Relaxed structures: amorphous Hf0.5Ta0.5O1.93N0.21 on 4H-SiC

The learned potential PET-MAD made the insulator by melting and quenching. DFT then relaxed each cell, the stacks only partly.

A periodic stack with two interfaces, and hydrogen caps where the channel is cut (C120H24Hf15N7O69Si120Ta15), relaxed in r2SCAN:
370
Lattice="9.2284 5.328 0 -9.2284 5.328 0 0 0 44.9962" pbc="T T T"
Si -1.535 2.646 0.032
Si 1.544 2.638 0.017
Si 4.615 2.682 0.047
Si -6.144 5.318 0.004
Si 1.574 7.977 0.047
Si 4.629 7.979 0.013
Si 0.036 10.598 0.011
C 0.001 1.74 0.614
C -4.605 4.43 0.632
C 1.563 4.422 0.618
C 4.631 4.44 0.648
C -1.528 4.455 0.567
C -6.144 7.096 0.632
C -3.066 7.108 0.605
C 0.033 7.083 0.605
C 3.098 7.078 0.621
C 6.168 7.075 0.612
C -1.518 9.718 0.561
C 1.567 9.744 0.665
Si -0.002 1.766 2.513
Si -4.613 4.44 2.514
Si -1.537 4.447 2.494
Si 1.544 4.439 2.509
Si 4.616 4.441 2.523
Si -6.152 7.101 2.518
Si -3.072 7.105 2.503
Si 0.004 7.099 2.504
Si 3.08 7.098 2.516
Si 6.155 7.096 2.51
Si -1.536 9.754 2.485
Si 1.545 9.763 2.532
C -1.538 0.888 3.142
C 1.538 0.888 3.142
C -6.152 3.552 3.142
C -3.076 3.552 3.142
C 0 3.552 3.142
C 3.076 3.552 3.142
C 6.152 3.552 3.142
C -4.614 6.216 3.142
C -1.538 6.216 3.142
C 1.538 6.216 3.142
C 4.614 6.216 3.142
C 0 8.88 3.142
Si -1.538 0.888 5.036
Si 1.538 0.888 5.036
Si -6.152 3.552 5.036
Si -3.076 3.552 5.036
Si 0 3.552 5.036
Si 3.076 3.552 5.036
Si 6.152 3.552 5.036
Si -4.614 6.216 5.036
Si -1.538 6.216 5.036
Si 1.538 6.216 5.036
Si 4.614 6.216 5.036
Si 0 8.88 5.036
C -3.076 1.776 5.666
C 0 1.776 5.666
C 3.076 1.776 5.666
C -7.69 4.44 5.666
C -4.614 4.44 5.666
C -1.538 4.44 5.666
C 1.538 4.44 5.666
C 4.614 4.44 5.666
C 7.69 4.44 5.666
C -3.076 7.104 5.666
C 0 7.104 5.666
C 3.076 7.104 5.666
Si -3.076 1.776 7.554
Si 0 1.776 7.554
Si 3.076 1.776 7.554
Si -7.69 4.44 7.554
Si -4.614 4.44 7.554
Si -1.538 4.44 7.554
Si 1.538 4.44 7.554
Si 4.614 4.44 7.554
Si 7.69 4.44 7.554
Si -3.076 7.104 7.554
Si 0 7.104 7.554
Si 3.076 7.104 7.554
C 0 0 8.178
C -4.614 2.664 8.178
C -1.538 2.664 8.178
C 1.538 2.664 8.178
C 4.614 2.664 8.178
C -6.152 5.328 8.178
C -3.076 5.328 8.178
C 0 5.328 8.178
C 3.076 5.328 8.178
C 6.152 5.328 8.178
C -1.538 7.992 8.178
C 1.538 7.992 8.178
Si 0 0 10.071
Si -4.614 2.664 10.071
Si -1.538 2.664 10.071
Si 1.538 2.664 10.071
Si 4.614 2.664 10.071
Si -6.152 5.328 10.071
Si -3.076 5.328 10.071
Si 0 5.328 10.071
Si 3.076 5.328 10.071
Si 6.152 5.328 10.071
Si -1.538 7.992 10.071
Si 1.538 7.992 10.071
C -3.076 1.776 10.702
C 0 1.776 10.702
C 3.076 1.776 10.702
C -7.69 4.44 10.702
C -4.614 4.44 10.702
C -1.538 4.44 10.702
C 1.538 4.44 10.702
C 4.614 4.44 10.702
C 7.69 4.44 10.702
C -3.076 7.104 10.702
C 0 7.104 10.702
C 3.076 7.104 10.702
H -3.076 1.776 11.772
H 0 1.776 11.772
H 3.076 1.776 11.772
H -7.69 4.44 11.772
H -4.614 4.44 11.772
H -1.538 4.44 11.772
H 1.538 4.44 11.772
H 4.614 4.44 11.772
H 7.69 4.44 11.772
H -3.076 7.104 11.772
H 0 7.104 11.772
H 3.076 7.104 11.772
H -3.076 1.776 15.632
H 0 1.776 15.632
H 3.076 1.776 15.632
H -7.69 4.44 15.632
H -4.614 4.44 15.632
H -1.538 4.44 15.632
H 1.538 4.44 15.632
H 4.614 4.44 15.632
H 7.69 4.44 15.632
H -3.076 7.104 15.632
H 0 7.104 15.632
H 3.076 7.104 15.632
C -3.076 1.776 16.702
C 0 1.776 16.702
C 3.076 1.776 16.702
C -7.69 4.44 16.702
C -4.614 4.44 16.702
C -1.538 4.44 16.702
C 1.538 4.44 16.702
C 4.614 4.44 16.702
C 7.69 4.44 16.702
C -3.076 7.104 16.702
C 0 7.104 16.702
C 3.076 7.104 16.702
Si 0 0 17.333
Si -4.614 2.664 17.333
Si -1.538 2.664 17.333
Si 1.538 2.664 17.333
Si 4.614 2.664 17.333
Si -6.152 5.328 17.333
Si -3.076 5.328 17.333
Si 0 5.328 17.333
Si 3.076 5.328 17.333
Si 6.152 5.328 17.333
Si -1.538 7.992 17.333
Si 1.538 7.992 17.333
C 0 0 19.227
C -4.614 2.664 19.227
C -1.538 2.664 19.227
C 1.538 2.664 19.227
C 4.614 2.664 19.227
C -6.152 5.328 19.227
C -3.076 5.328 19.227
C 0 5.328 19.227
C 3.076 5.328 19.227
C 6.152 5.328 19.227
C -1.538 7.992 19.227
C 1.538 7.992 19.227
Si -3.076 1.776 19.85
Si 0 1.776 19.85
Si 3.076 1.776 19.85
Si -7.69 4.44 19.85
Si -4.614 4.44 19.85
Si -1.538 4.44 19.85
Si 1.538 4.44 19.85
Si 4.614 4.44 19.85
Si 7.69 4.44 19.85
Si -3.076 7.104 19.85
Si 0 7.104 19.85
Si 3.076 7.104 19.85
C -3.076 1.776 21.738
C 0 1.776 21.738
C 3.076 1.776 21.738
C -7.69 4.44 21.738
C -4.614 4.44 21.738
C -1.538 4.44 21.738
C 1.538 4.44 21.738
C 4.614 4.44 21.738
C 7.69 4.44 21.738
C -3.076 7.104 21.738
C 0 7.104 21.738
C 3.076 7.104 21.738
Si -1.538 0.888 22.369
Si 1.538 0.888 22.369
Si -6.152 3.552 22.369
Si -3.076 3.552 22.369
Si 0 3.552 22.369
Si 3.076 3.552 22.369
Si 6.152 3.552 22.369
Si -4.614 6.216 22.369
Si -1.538 6.216 22.369
Si 1.538 6.216 22.369
Si 4.614 6.216 22.369
Si 0 8.88 22.369
C -1.538 0.888 24.262
C 1.538 0.888 24.262
C -6.152 3.552 24.262
C -3.076 3.552 24.262
C 0 3.552 24.262
C 3.076 3.552 24.262
C 6.152 3.552 24.262
C -4.614 6.216 24.262
C -1.538 6.216 24.262
C 1.538 6.216 24.262
C 4.614 6.216 24.262
C 0 8.88 24.262
Si -3.071 1.777 24.875
Si -0.003 1.773 24.89
Si 3.078 1.783 24.897
Si -4.618 4.449 24.898
Si -1.538 4.447 24.891
Si 1.528 4.438 24.884
Si 4.611 4.443 24.874
Si -3.086 7.105 24.921
Si -0.002 7.107 24.917
Si 3.075 7.109 24.889
Si -1.542 9.763 24.911
Si 1.536 9.76 24.904
C 4.592 4.473 26.741
C -3.066 1.796 26.751
C -0.017 1.766 26.776
C 3.07 1.807 26.783
C 1.5 4.445 26.765
C 7.662 4.433 26.842
C -4.636 4.468 26.802
C -1.548 4.464 26.773
C -3.118 7.121 26.841
C -0.011 7.121 26.821
C 3.074 7.121 26.779
C 1.524 9.754 26.797
Si 3.03 5.338 27.33
Si -4.606 2.679 27.35
Si -1.534 2.688 27.38
Si 1.521 2.669 27.399
Si -3.088 5.338 27.43
Si -0.016 5.348 27.424
Si -6.188 5.363 27.398
Si 6.121 5.363 27.361
Si -0.016 10.639 27.4
Si 4.57 2.732 27.455
Si -1.567 7.972 27.489
Si 1.543 7.979 27.484
O -4.4 2.739 28.978
O -1.532 2.814 29.03
O 2.955 5.318 28.974
O -6.376 5.502 29.02
O 5.959 5.452 29.022
N 1.406 2.605 29.117
O 4.476 3.055 29.074
O -2.998 5.239 29.092
O -0.003 5.327 29.095
O -1.628 7.82 29.11
O 1.633 7.835 29.111
O 0.061 10.603 29.065
Ta 1.373 0.838 30.088
Ta 4.572 4.775 30.075
Ta -3.173 3.45 30.243
Ta 0.165 3.573 30.374
Hf -1.721 6.434 30.539
Hf 1.79 6.535 30.648
O -1.566 4.385 31.076
O 3.743 6.124 31.133
O 0.175 1.94 31.263
O -4.427 4.308 31.27
O 1.407 4.589 31.272
O -2.858 1.924 31.412
O -0.079 6.83 31.54
O 5.39 4.02 31.566
O -7.081 5.51 31.664
O -2.934 6.962 32.043
O 1.951 7.915 32.352
Hf -5.984 4.09 32.516
Ta -3.005 8.532 33.086
Ta 6.102 6.988 33.249
O -1.226 8.854 33.152
N -4.583 2.737 33.48
Hf 0.352 7.588 33.727
O 5.733 5.167 33.857
O -1.831 2.712 34.117
O -0.901 6.117 34.191
O -5.904 4.705 34.386
O -3.723 8.14 34.835
Hf -1.45 4.47 35.056
O 1.669 6.776 35.126
O 0.412 9.143 35.161
Ta -4.743 3.525 35.31
O 0.611 1.56 35.429
O 4.743 6.802 35.727
N -3.367 4.833 35.825
O 3.096 4.59 36.002
Hf 5.279 4.801 35.966
O 7.257 5.302 36.019
Ta 9.1 5.344 36.08
O -6.028 7.036 36.085
O 0.048 4.125 36.207
Hf 1.757 3.071 36.341
Hf -4.216 6.738 36.45
Ta 2.728 6.615 36.628
O 3.201 8.501 36.649
O -3.5 8.495 37.358
O 0.144 0.317 37.936
O 4.364 5.7 37.929
N 1.572 6.876 38.184
O 1.957 2.914 38.346
N -4.504 6.2 38.506
O 6.903 6.573 38.547
O -7.081 4.216 38.772
O -0.939 8.788 38.946
O -4.529 3.032 39.011
Hf -2.92 7.94 39.249
Ta -5.354 4.747 39.353
Ta 5.235 6.589 39.36
Ta 0.941 8.143 39.397
Hf 8.264 5.501 39.546
O -1.813 6.43 39.717
Ta 2.053 2.575 40.121
O 6.2 4.601 40.175
O 0.271 2.004 40.641
O -6.516 5.987 40.73
O 0.379 9.942 40.83
O 3.8 2.913 40.898
O 3.946 5.858 40.878
O -2.926 1.884 40.989
O 1.564 4.246 41.002
O -4.299 4.76 41.036
N 0.373 6.946 41.002
O 2.486 8.327 41.012
O -3.115 7.608 41.375
O -1.516 4.543 41.474
Ta -1.367 6.487 41.611
Hf 5.012 4.368 41.913
Hf 2.186 6.384 41.853
Hf -3.201 3.402 42.115
Hf -4.864 6.466 42.072
Hf 0.056 3.437 42.175
Ta -7.582 4.411 42.248
O 6.096 5.172 43.336
O 0.209 5.294 43.281
O 3.183 5.307 43.327
N -6.198 5.37 43.27
O -3.271 5.417 43.312
O -1.404 7.637 43.289
O -4.54 2.685 43.382
O -1.548 2.739 43.363
O 1.402 2.65 43.388
O 4.539 2.759 43.394
O 1.681 8.016 43.359
O 0.24 10.41 43.384
Si -1.502 7.919 44.892
Si -3.105 5.35 44.972
Si 0.056 5.322 44.955
Si 3.111 5.3 44.987
Si 6.172 5.287 44.967

A periodic stack with two interfaces, and hydrogen caps where the channel is cut (C120H24Hf15N7O69Si120Ta15), relaxed in r2SCAN:
370
Lattice="9.2284 5.328 0 -9.2284 5.328 0 0 0 44.6844" pbc="T T T"
Si 0.018 0.022 0.002
Si -1.572 2.667 0.037
Si -6.125 5.305 0.012
Si -3.083 5.322 0.032
Si 3.103 5.325 0.044
Si 6.173 5.337 0.051
C 0.007 1.805 0.619
C 3.074 1.786 0.55
C -4.613 4.424 0.634
C -1.542 4.44 0.617
C 1.538 4.448 0.609
C 4.644 4.413 0.606
C 7.715 4.455 0.637
C -3.06 7.096 0.639
C -0.009 7.098 0.586
C 6.134 7.104 0.646
C 1.549 9.76 0.584
C 3.068 7.093 0.679
Si 0.004 1.782 2.509
Si 3.075 1.781 2.488
Si -4.617 4.434 2.517
Si -1.538 4.441 2.512
Si 1.535 4.439 2.507
Si 4.623 4.431 2.508
Si -3.072 7.104 2.511
Si -0.002 7.101 2.491
Si 3.073 7.103 2.526
Si 6.146 7.103 2.523
Si -1.531 9.77 2.515
Si 1.54 9.763 2.498
C -1.538 0.888 3.142
C 1.538 0.888 3.142
C -6.152 3.552 3.142
C -3.076 3.552 3.142
C 0 3.552 3.142
C 3.076 3.552 3.142
C 6.152 3.552 3.142
C -4.614 6.216 3.142
C -1.538 6.216 3.142
C 1.538 6.216 3.142
C 4.614 6.216 3.142
C 0 8.88 3.142
Si -1.538 0.888 5.036
Si 1.538 0.888 5.036
Si -6.152 3.552 5.036
Si -3.076 3.552 5.036
Si 0 3.552 5.036
Si 3.076 3.552 5.036
Si 6.152 3.552 5.036
Si -4.614 6.216 5.036
Si -1.538 6.216 5.036
Si 1.538 6.216 5.036
Si 4.614 6.216 5.036
Si 0 8.88 5.036
C -3.076 1.776 5.666
C 0 1.776 5.666
C 3.076 1.776 5.666
C -7.69 4.44 5.666
C -4.614 4.44 5.666
C -1.538 4.44 5.666
C 1.538 4.44 5.666
C 4.614 4.44 5.666
C 7.69 4.44 5.666
C -3.076 7.104 5.666
C 0 7.104 5.666
C 3.076 7.104 5.666
Si -3.076 1.776 7.554
Si 0 1.776 7.554
Si 3.076 1.776 7.554
Si -7.69 4.44 7.554
Si -4.614 4.44 7.554
Si -1.538 4.44 7.554
Si 1.538 4.44 7.554
Si 4.614 4.44 7.554
Si 7.69 4.44 7.554
Si -3.076 7.104 7.554
Si 0 7.104 7.554
Si 3.076 7.104 7.554
C 0 0 8.178
C -4.614 2.664 8.178
C -1.538 2.664 8.178
C 1.538 2.664 8.178
C 4.614 2.664 8.178
C -6.152 5.328 8.178
C -3.076 5.328 8.178
C 0 5.328 8.178
C 3.076 5.328 8.178
C 6.152 5.328 8.178
C -1.538 7.992 8.178
C 1.538 7.992 8.178
Si 0 0 10.071
Si -4.614 2.664 10.071
Si -1.538 2.664 10.071
Si 1.538 2.664 10.071
Si 4.614 2.664 10.071
Si -6.152 5.328 10.071
Si -3.076 5.328 10.071
Si 0 5.328 10.071
Si 3.076 5.328 10.071
Si 6.152 5.328 10.071
Si -1.538 7.992 10.071
Si 1.538 7.992 10.071
C -3.076 1.776 10.702
C 0 1.776 10.702
C 3.076 1.776 10.702
C -7.69 4.44 10.702
C -4.614 4.44 10.702
C -1.538 4.44 10.702
C 1.538 4.44 10.702
C 4.614 4.44 10.702
C 7.69 4.44 10.702
C -3.076 7.104 10.702
C 0 7.104 10.702
C 3.076 7.104 10.702
H -3.076 1.776 11.772
H 0 1.776 11.772
H 3.076 1.776 11.772
H -7.69 4.44 11.772
H -4.614 4.44 11.772
H -1.538 4.44 11.772
H 1.538 4.44 11.772
H 4.614 4.44 11.772
H 7.69 4.44 11.772
H -3.076 7.104 11.772
H 0 7.104 11.772
H 3.076 7.104 11.772
H -3.076 1.776 15.632
H 0 1.776 15.632
H 3.076 1.776 15.632
H -7.69 4.44 15.632
H -4.614 4.44 15.632
H -1.538 4.44 15.632
H 1.538 4.44 15.632
H 4.614 4.44 15.632
H 7.69 4.44 15.632
H -3.076 7.104 15.632
H 0 7.104 15.632
H 3.076 7.104 15.632
C -3.076 1.776 16.702
C 0 1.776 16.702
C 3.076 1.776 16.702
C -7.69 4.44 16.702
C -4.614 4.44 16.702
C -1.538 4.44 16.702
C 1.538 4.44 16.702
C 4.614 4.44 16.702
C 7.69 4.44 16.702
C -3.076 7.104 16.702
C 0 7.104 16.702
C 3.076 7.104 16.702
Si 0 0 17.333
Si -4.614 2.664 17.333
Si -1.538 2.664 17.333
Si 1.538 2.664 17.333
Si 4.614 2.664 17.333
Si -6.152 5.328 17.333
Si -3.076 5.328 17.333
Si 0 5.328 17.333
Si 3.076 5.328 17.333
Si 6.152 5.328 17.333
Si -1.538 7.992 17.333
Si 1.538 7.992 17.333
C 0 0 19.227
C -4.614 2.664 19.227
C -1.538 2.664 19.227
C 1.538 2.664 19.227
C 4.614 2.664 19.227
C -6.152 5.328 19.227
C -3.076 5.328 19.227
C 0 5.328 19.227
C 3.076 5.328 19.227
C 6.152 5.328 19.227
C -1.538 7.992 19.227
C 1.538 7.992 19.227
Si -3.076 1.776 19.85
Si 0 1.776 19.85
Si 3.076 1.776 19.85
Si -7.69 4.44 19.85
Si -4.614 4.44 19.85
Si -1.538 4.44 19.85
Si 1.538 4.44 19.85
Si 4.614 4.44 19.85
Si 7.69 4.44 19.85
Si -3.076 7.104 19.85
Si 0 7.104 19.85
Si 3.076 7.104 19.85
C -3.076 1.776 21.738
C 0 1.776 21.738
C 3.076 1.776 21.738
C -7.69 4.44 21.738
C -4.614 4.44 21.738
C -1.538 4.44 21.738
C 1.538 4.44 21.738
C 4.614 4.44 21.738
C 7.69 4.44 21.738
C -3.076 7.104 21.738
C 0 7.104 21.738
C 3.076 7.104 21.738
Si -1.538 0.888 22.369
Si 1.538 0.888 22.369
Si -6.152 3.552 22.369
Si -3.076 3.552 22.369
Si 0 3.552 22.369
Si 3.076 3.552 22.369
Si 6.152 3.552 22.369
Si -4.614 6.216 22.369
Si -1.538 6.216 22.369
Si 1.538 6.216 22.369
Si 4.614 6.216 22.369
Si 0 8.88 22.369
C -1.538 0.888 24.262
C 1.538 0.888 24.262
C -6.152 3.552 24.262
C -3.076 3.552 24.262
C 0 3.552 24.262
C 3.076 3.552 24.262
C 6.152 3.552 24.262
C -4.614 6.216 24.262
C -1.538 6.216 24.262
C 1.538 6.216 24.262
C 4.614 6.216 24.262
C 0 8.88 24.262
Si -3.075 1.779 24.885
Si -0.011 1.768 24.902
Si 3.071 1.781 24.894
Si -7.686 4.44 24.892
Si -4.619 4.44 24.892
Si -1.544 4.442 24.895
Si 1.543 4.435 24.888
Si 4.616 4.437 24.882
Si 7.686 4.438 24.905
Si -3.067 7.102 24.899
Si -0.003 7.1 24.891
Si 3.081 7.104 24.88
C 4.62 4.433 26.749
C -0.034 1.75 26.811
C -3.084 1.79 26.757
C 3.06 1.793 26.794
C -7.681 4.434 26.79
C -4.632 4.446 26.792
C 1.546 4.43 26.79
C 7.676 4.433 26.816
C -1.553 4.45 26.789
C -3.06 7.098 26.795
C 0.003 7.095 26.787
C 3.087 7.101 26.764
Si -4.614 2.664 27.383
Si -1.579 2.673 27.441
Si 1.498 2.654 27.389
Si 4.631 2.674 27.393
Si -3.1 5.332 27.417
Si 0.005 5.315 27.371
Si 3.102 5.322 27.38
Si 6.13 5.348 27.399
Si -6.156 5.351 27.409
Si -1.531 7.985 27.448
Si 1.559 7.969 27.367
Si -0.009 10.611 27.418
O 0.076 5.148 29.025
O 3.233 5.402 28.997
O 5.995 5.494 29.002
O -4.504 7.917 28.999
O 1.559 7.931 29.014
O 1.241 2.586 29.057
O -4.549 2.654 29.052
O -3.279 5.277 29.076
O -6.182 5.514 29.076
O -1.363 7.998 29.092
O 0.123 10.447 29.087
N -1.639 2.875 29.166
Ta -0.174 3.668 30.176
Ta 4.568 5.98 30.277
Hf -7.746 6.089 30.287
Hf 0.189 8.351 30.261
Ta -3.271 3.535 30.392
Hf -4.522 6.53 30.405
O 4.954 4.442 31.191
N 2.958 1.967 31.304
O -1.671 4.406 31.302
O -4.494 4.631 31.341
O 5.753 7.25 31.266
O 0.271 1.959 31.446
O 3.106 6.499 31.455
O 1.199 9.755 31.528
O 1.044 4.266 31.634
O 0.072 6.823 31.553
N -3.515 7.012 32.164
Ta 1.748 2.603 32.654
Hf 1.692 5.951 32.658
Hf -1.59 6.118 32.78
Hf 4.838 3.455 32.869
O 2.888 4.099 33.247
O -6.727 6.142 33.414
O 1.573 7.754 33.582
Ta 1.792 9.588 33.564
O 6.076 4.732 33.758
Hf -4.536 5.747 33.837
O -1.374 7.881 33.792
O 0.011 5.256 33.934
O -2.725 5.128 34.009
O -0.043 10.272 34.047
O -5.54 3.967 34.094
O 0.759 2.372 34.49
O -4.531 7.674 34.668
Ta -1.738 9.429 34.729
Hf 0.121 4.158 35.619
N -7.432 4.695 35.622
Ta 0.538 0.813 35.819
O -1.709 3.142 35.831
O 2.051 4.744 35.775
O 7.875 5.809 35.912
O 3.215 7.337 35.91
O -4.691 5.567 36.041
Ta -5.742 3.912 36.256
O -2.413 8.567 36.252
O 5.386 5.849 36.371
Ta 3.486 5.6 36.601
Hf -4.055 7.537 36.688
Ta -2.586 1.915 36.872
O 0.719 2.383 37.038
O -0.424 5.4 37.186
O -4.03 3.036 37.505
O 3.999 3.628 37.515
O -8.786 5.383 37.733
N -6.477 3.976 38.018
O -2.924 6.552 38.05
O 3.025 6.009 38.32
O -1.618 1.785 38.452
Ta -1.173 6.276 38.632
O -0.192 7.891 38.844
Ta 0.294 1.683 38.959
Ta 1.177 9.273 39.115
Hf -5.019 3.099 39.392
Hf 3.174 4.3 39.495
O 1.539 3.034 39.55
O -0.842 5.094 40.026
N -8.223 5.583 40.121
O -4.154 4.496 40.442
O 2.324 8.416 40.389
O 4.682 3.996 40.531
O 4.46 6.862 40.45
O 7.386 4.928 40.745
O -0.477 2.272 40.799
O 1.957 5.29 40.823
O -5.755 6.757 40.85
O -2.886 7.053 40.794
Hf 0.383 4.217 41.41
Ta -4.176 5.987 41.594
Hf -2.974 8.891 41.722
Hf -7.389 6.333 41.888
Ta -1.41 0.943 42.005
Hf 3.051 6.928 41.968
N 0.045 0.22 42.94
O 1.469 2.756 42.907
O -0.033 5.181 43.019
O -6.06 5.36 43.016
O -4.406 7.868 42.982
O 1.625 7.858 43.037
O -1.667 2.561 43.085
O -3.192 5.316 43.086
O 3.174 5.335 43.119
O 6.317 5.36 43.054
O 4.441 7.881 43.067
O -1.632 8.153 43.051
Si 1.525 2.708 44.637
Si -4.566 7.964 44.632
Si -0.011 5.324 44.658
Si -1.535 8.007 44.652
Si 1.544 7.957 44.651
Si 4.581 7.968 44.68
